Relaxed structures: Pnma GeS(100) on Pnma BiF3(100)

2 cells of GeS(100) on 1 of BiF3(100), with [001] along [001]; the film is strained by −0.8% and −0.9% in the plane and +0.5% along its normal. The learned potential PET-MAD placed the film on the substrate, for up to three pairs of terminations. DFT then relaxed up to 6 Å on each side of the interface, with the rest of the substrate held and the rest of the film rigid, and the same atoms of each slab alone.

The strained slab of Pnma GeS(100) alone (20 Ge and 20 S atoms), relaxed in r2SCAN+rVV10:
40
Lattice="4.3694 0 0 0 7.1461 0 0 0 38.4" pbc="T T F"
Ge 1.192 1.804 7.234
Ge 1.193 5.378 7.234
S 2.795 0.018 7.521
S 2.795 3.591 7.521
S 0.622 1.806 9.579
S 0.621 5.379 9.578
Ge 3.387 0.019 9.871
Ge 3.387 3.591 9.871
Ge 2.376 1.797 12.584
Ge 2.376 5.37 12.584
S 0.773 0.014 12.873
S 0.773 3.587 12.873
S 2.956 1.798 14.957
S 2.956 5.371 14.957
Ge 0.189 0.008 15.248
Ge 0.189 3.581 15.248
Ge 1.273 1.839 17.868
Ge 1.273 5.412 17.868
S 2.873 0.049 18.16
S 2.873 3.622 18.16
S 0.69 1.832 20.24
S 0.69 5.405 20.24
Ge 3.457 0.048 20.532
Ge 3.457 3.621 20.532
Ge 2.376 1.797 23.151
Ge 2.376 5.37 23.151
S 0.773 0.014 23.441
S 0.773 3.587 23.441
S 2.956 1.798 25.525
S 2.956 5.371 25.525
Ge 0.189 0.008 25.815
Ge 0.189 3.581 25.815
Ge 1.184 1.807 28.555
Ge 1.184 5.38 28.555
S 2.787 0.018 28.85
S 2.787 3.591 28.85
S 0.589 1.805 30.894
S 0.589 5.378 30.894
Ge 3.355 0.017 31.201
Ge 3.355 3.59 31.201

The interface (12 Bi, 36 F, 20 Ge and 20 S atoms), relaxed in r2SCAN+rVV10:
88
Lattice="4.3694 0 0 0 7.1461 0 0 0 60.48" pbc="T T F"
F 2.31 1.78 6.902
Bi 4.094 1.781 8.065
F 0.428 4.011 8.147
F 0.437 6.705 8.143
F 2.664 0.524 9.346
F 2.661 3.041 9.345
Bi 1.617 5.353 9.45
F 0.304 1.781 10.38
F 4.081 5.359 10.518
Bi 2.443 1.782 11.345
F 1.73 4.055 11.518
F 1.735 6.655 11.52
F 3.943 0.486 12.729
F 3.943 3.087 12.729
Bi 0.295 5.36 12.956
F 1.885 1.787 13.742
F 2.485 5.36 13.937
Bi 4.074 1.787 14.723
F 0.427 4.059 14.95
F 0.427 6.66 14.95
F 2.611 0.486 16.119
F 2.611 3.087 16.119
Bi 1.89 5.36 16.346
F 0.3 1.787 17.133
F 4.069 5.36 17.327
Bi 2.48 1.787 18.114
F 1.758 4.059 18.34
F 1.758 6.66 18.34
F 3.943 0.486 19.509
F 3.943 3.087 19.509
Bi 0.295 5.36 19.736
F 1.885 1.787 20.523
F 2.485 5.36 20.717
Bi 4.074 1.787 21.504
F 0.435 4.05 21.725
F 0.431 6.669 21.726
F 2.639 0.498 22.936
F 2.635 3.075 22.94
Bi 1.885 5.36 23.124
F 0.293 1.786 23.96
F 4.013 5.357 24.087
Bi 2.721 1.785 24.968
F 1.645 4.063 25.057
F 1.643 6.655 25.059
F 3.901 0.436 26.326
F 3.895 3.139 26.329
Bi 0.22 5.36 26.393
F 2.184 5.361 27.342
Ge 3.674 1.798 29.531
Ge 3.573 5.37 29.546
S 2.043 0.024 29.843
S 2.042 3.571 29.846
S 4.24 1.798 31.895
S 4.232 5.371 31.874
Ge 1.468 0.01 32.202
Ge 1.468 3.586 32.204
Ge 2.509 1.798 34.88
Ge 2.509 5.371 34.88
S 4.112 0.015 35.169
S 4.112 3.588 35.169
S 1.929 1.799 37.253
S 1.929 5.372 37.253
Ge 0.327 0.009 37.544
Ge 0.327 3.582 37.544
Ge 3.612 1.839 40.164
Ge 3.612 5.412 40.164
S 2.011 0.05 40.456
S 2.011 3.623 40.456
S 4.195 1.833 42.536
S 4.195 5.406 42.536
Ge 1.428 0.049 42.828
Ge 1.428 3.622 42.828
Ge 2.509 1.798 45.447
Ge 2.509 5.371 45.447
S 4.112 0.015 45.737
S 4.112 3.588 45.737
S 1.929 1.799 47.82
S 1.929 5.372 47.82
Ge 0.327 0.009 48.111
Ge 0.327 3.582 48.111
Ge 3.701 1.808 50.851
Ge 3.701 5.381 50.851
S 2.098 0.019 51.146
S 2.098 3.592 51.146
S 4.296 1.806 53.19
S 4.296 5.379 53.19
Ge 1.53 0.018 53.496
Ge 1.53 3.591 53.496
